Relaxed structures: Cmce Ba2PdF6(100) on F-43m SiC(100)

1 cell of Ba2PdF6(100) on 4 of SiC(100), with [010] along [01-1]; the film is strained by +0.2% and +0.2% in the plane and −0.2% along its normal. The learned potential PET-MAD placed the film on the substrate, for up to three pairs of terminations. DFT then relaxed up to 6 Å on each side of the interface, with the rest of the substrate held and the rest of the film rigid, and the same atoms of each slab alone.

The interface (12 Ba, 36 C, 36 F, 6 Pd and 36 Si atoms), relaxed in r2SCAN+rVV10:
126
Lattice="0 6.1523 0 -6.1523 0 0 0 0 60.48" pbc="T T F"
C -4.616 0.035 7.571
C -1.54 3.111 7.571
Si -5.89 0.003 8.73
Si -3.343 0.005 8.728
Si -2.813 3.08 8.73
Si -0.267 3.081 8.728
C -3.073 1.54 9.779
C -0.004 1.541 9.779
C -6.149 4.617 9.779
C -3.08 4.617 9.779
Si -1.538 1.529 10.879
Si -4.614 1.551 10.877
Si -4.614 4.606 10.879
Si -1.538 4.627 10.877
C -4.616 0.002 11.952
C -1.538 0.002 11.957
C -4.614 3.078 11.957
C -1.54 3.078 11.952
Si -3.078 0 13.048
Si 0 0 13.049
Si -3.076 3.077 13.049
Si -0.002 3.076 13.048
C -3.076 1.538 14.127
C 0 1.538 14.127
C -3.076 4.614 14.127
C 0 4.614 14.127
Si -4.614 1.538 15.215
Si -1.538 1.538 15.215
Si -4.614 4.614 15.215
Si -1.538 4.614 15.215
C -4.614 0 16.302
C -1.538 0 16.302
C -4.614 3.076 16.302
C -1.538 3.076 16.302
Si -3.076 0 17.39
Si 0 0 17.39
Si -3.076 3.076 17.39
Si 0 3.076 17.39
C -3.076 1.538 18.477
C 0 1.538 18.477
C -3.076 4.614 18.477
C 0 4.614 18.477
Si -4.614 1.538 19.565
Si -1.538 1.538 19.565
Si -4.614 4.614 19.565
Si -1.538 4.614 19.565
C -4.614 0 20.653
C -1.538 0 20.653
C -4.614 3.076 20.653
C -1.538 3.076 20.653
Si 0 0.003 21.744
Si -3.076 3.08 21.744
Si -0.001 3.073 21.744
Si -3.077 6.149 21.744
C -3.076 1.537 22.825
C -0.001 1.538 22.831
C -3.077 4.615 22.831
C -0.001 4.613 22.825
Si -4.605 1.543 23.919
Si -1.548 1.536 23.92
Si -4.625 4.613 23.919
Si -1.529 4.62 23.92
C -4.619 3.074 25.016
C -1.537 3.074 25.003
C -1.542 6.15 25.017
C -4.613 6.15 25.003
Si -6.14 0.24 26.047
Si -3.064 3.316 26.046
Si -0.017 2.913 26.104
Si -3.095 5.988 26.105
F -3.075 1.417 26.932
F -6.151 4.496 26.93
C -0.001 1.541 27.218
C -3.075 4.616 27.218
Ba -4.593 3.058 29.228
Ba -1.519 6.132 29.227
F -2.521 2.055 30.402
F -0.515 4.056 30.406
F -5.57 0.954 30.481
F -3.604 5.147 30.503
Pd -1.519 3.054 31.841
Pd -4.597 6.133 31.904
F -5.593 0.97 33.293
F -2.512 2.065 33.256
F -0.53 4.043 33.258
F -3.62 5.154 33.314
Ba -4.596 3.053 34.618
Ba -1.52 6.129 34.618
F -6.134 1.548 36.145
F -3.058 1.481 36.145
F -6.134 4.624 36.145
F -3.058 4.558 36.145
Ba -1.52 3.053 37.671
Ba -4.596 6.129 37.671
F -0.532 0.96 38.999
F -3.608 2.069 38.999
F -5.584 4.036 38.999
F -2.508 5.145 38.999
Pd -4.596 3.053 40.4
Pd -1.52 6.129 40.4
F -0.532 0.96 41.801
F -3.608 2.069 41.801
F -5.584 4.036 41.801
F -2.508 5.145 41.801
Ba -1.52 3.053 43.128
Ba -4.596 6.129 43.128
F -6.134 1.548 44.654
F -3.058 1.481 44.654
F -6.134 4.624 44.654
F -3.058 4.558 44.654
Ba -4.596 3.053 46.181
Ba -1.52 6.129 46.181
F -5.584 0.96 47.508
F -2.508 2.069 47.508
F -0.532 4.036 47.508
F -3.608 5.145 47.508
Pd -1.516 3.05 48.891
Pd -4.595 6.129 48.921
F -5.597 0.977 50.329
F -2.505 2.06 50.271
F -0.517 4.042 50.264
F -3.592 5.131 50.335
Ba -4.59 3.049 51.67
Ba -1.517 6.125 51.671
F -3.098 1.465 52.89
F -6.084 4.63 52.885

The strained slab of Cmce Ba2PdF6(100) alone (12 Ba, 36 F and 6 Pd atoms), relaxed in r2SCAN+rVV10:
54
Lattice="0 6.1523 0 -6.1523 0 0 0 0 38.4" pbc="T T F"
F -3.129 1.443 6.742
F -6.094 4.629 6.742
Ba -4.604 3.044 7.935
Ba -1.527 6.12 7.934
F -5.604 0.969 9.206
F -3.607 5.127 9.201
F -2.495 2.076 9.355
F -0.534 4.036 9.383
Pd -4.604 6.123 10.615
Pd -1.527 3.048 10.757
F -5.575 0.94 12.032
F -3.629 5.15 12.027
F -2.526 2.054 12.143
F -0.55 4.026 12.168
Ba -4.605 3.049 13.426
Ba -1.529 6.125 13.426
F -6.143 1.544 14.952
F -3.067 1.478 14.952
F -6.143 4.62 14.952
F -3.067 4.554 14.952
Ba -1.529 3.049 16.479
Ba -4.605 6.125 16.479
F -0.541 0.957 17.806
F -3.617 2.066 17.806
F -5.593 4.033 17.806
F -2.517 5.142 17.806
Pd -4.605 3.049 19.207
Pd -1.529 6.125 19.207
F -0.541 0.957 20.608
F -3.617 2.066 20.608
F -5.593 4.033 20.608
F -2.517 5.142 20.608
Ba -1.529 3.049 21.935
Ba -4.605 6.125 21.935
F -6.143 1.544 23.462
F -3.067 1.478 23.462
F -6.143 4.62 23.462
F -3.067 4.554 23.462
Ba -4.605 3.049 24.988
Ba -1.529 6.125 24.988
F -5.593 0.957 26.315
F -2.517 2.066 26.315
F -0.541 4.033 26.315
F -3.617 5.142 26.315
Pd -1.524 3.046 27.698
Pd -4.604 6.126 27.729
F -5.606 0.974 29.137
F -2.514 2.056 29.078
F -0.526 4.039 29.071
F -3.601 5.128 29.142
Ba -4.599 3.046 30.477
Ba -1.526 6.122 30.478
F -3.107 1.462 31.697
F -6.093 4.627 31.693

The interface (12 Ba, 36 C, 36 F, 6 Pd and 36 Si atoms), relaxed in r2SCAN+rVV10:
126
Lattice="0 6.1523 0 -6.1523 0 0 0 0 60.48" pbc="T T F"
Si -4.624 1.548 7.551
Si -1.548 4.625 7.551
C -4.614 0.67 9.191
C -4.614 2.413 9.194
C -1.538 3.746 9.191
C -1.538 5.489 9.194
Si -3.078 0.002 10.131
Si 0 0.004 10.131
Si -3.076 3.081 10.131
Si -0.002 3.078 10.131
C -2.994 1.541 11.235
C -0.082 1.541 11.237
C -6.071 4.617 11.235
C -3.158 4.617 11.237
Si -4.615 1.541 12.298
Si -1.539 4.617 12.298
Si -1.538 1.54 12.368
Si -4.615 4.616 12.368
C -4.615 0.017 13.417
C -4.615 3.063 13.418
C -1.538 3.093 13.417
C -1.538 6.139 13.418
Si -3.076 0 14.503
Si 0 0 14.503
Si -3.076 3.076 14.503
Si 0 3.076 14.503
C -3.076 1.538 15.591
C 0 1.538 15.591
C -3.076 4.614 15.591
C 0 4.614 15.591
Si -4.614 1.538 16.678
Si -1.538 1.538 16.678
Si -4.614 4.614 16.678
Si -1.538 4.614 16.678
C -4.614 0 17.766
C -1.538 0 17.766
C -4.614 3.076 17.766
C -1.538 3.076 17.766
Si -3.076 0 18.854
Si 0 0 18.854
Si -3.076 3.076 18.854
Si 0 3.076 18.854
C -3.076 1.538 19.941
C 0 1.538 19.941
C -3.076 4.614 19.941
C 0 4.614 19.941
Si -4.614 1.538 21.029
Si -1.538 1.538 21.029
Si -4.614 4.614 21.029
Si -1.538 4.614 21.029
C -4.611 0 22.118
C -4.617 3.076 22.119
C -1.537 3.076 22.115
C -1.539 6.152 22.115
Si -3.072 0.004 23.209
Si -3.075 3.071 23.202
Si -0.004 3.081 23.209
Si -0.002 6.147 23.202
C -3.072 1.545 24.3
C -0.006 1.526 24.285
C -3.071 4.602 24.285
C -0.004 4.621 24.299
Si -4.636 1.549 25.386
Si -1.518 1.556 25.408
Si -4.593 4.625 25.386
Si -1.558 4.632 25.408
C -4.553 3.062 26.47
C -1.56 3.073 26.503
C -4.676 6.138 26.47
C -1.516 6.149 26.502
Si -3.106 0.258 27.114
Si -6.123 3.335 27.115
F -3.143 1.011 28.568
F -6.08 4.091 28.568
Ba -0.025 0.499 29.239
Ba -3.069 3.573 29.24
F -5.168 2.578 30.454
F -4.077 5.657 30.45
F -1.933 1.663 30.662
F -1.161 4.739 30.651
Pd -3.092 0.55 31.901
Pd -0.006 3.628 31.899
F -5.095 2.604 33.222
F -4.161 5.676 33.217
F -2.189 1.491 33.391
F -0.916 4.573 33.384
Ba -0.011 0.604 34.631
Ba -3.087 3.68 34.631
F -4.625 2.109 36.158
F -1.549 2.175 36.158
F -4.625 5.186 36.158
F -1.549 5.252 36.158
Ba -3.087 0.604 37.684
Ba -0.011 3.68 37.684
F -0.999 1.588 39.012
F -4.075 2.697 39.012
F -2.099 4.664 39.012
F -5.175 5.773 39.012
Pd -0.011 0.604 40.413
Pd -3.087 3.68 40.413
F -0.999 1.588 41.814
F -4.075 2.697 41.814
F -2.099 4.664 41.814
F -5.175 5.773 41.814
Ba -3.087 0.604 43.141
Ba -0.011 3.68 43.141
F -4.625 2.109 44.667
F -1.549 2.175 44.667
F -4.625 5.186 44.667
F -1.549 5.252 44.667
Ba -0.011 0.604 46.194
Ba -3.087 3.68 46.194
F -2.099 1.588 47.521
F -5.175 2.697 47.521
F -0.999 4.664 47.521
F -4.075 5.773 47.521
Pd -3.083 0.601 48.904
Pd -0.01 3.681 48.934
F -2.084 1.594 50.277
F -5.159 2.683 50.348
F -1.012 4.681 50.342
F -4.072 5.764 50.284
Ba -0.005 0.601 51.683
Ba -3.085 3.677 51.684
F -1.499 2.182 52.898
F -4.665 5.169 52.903
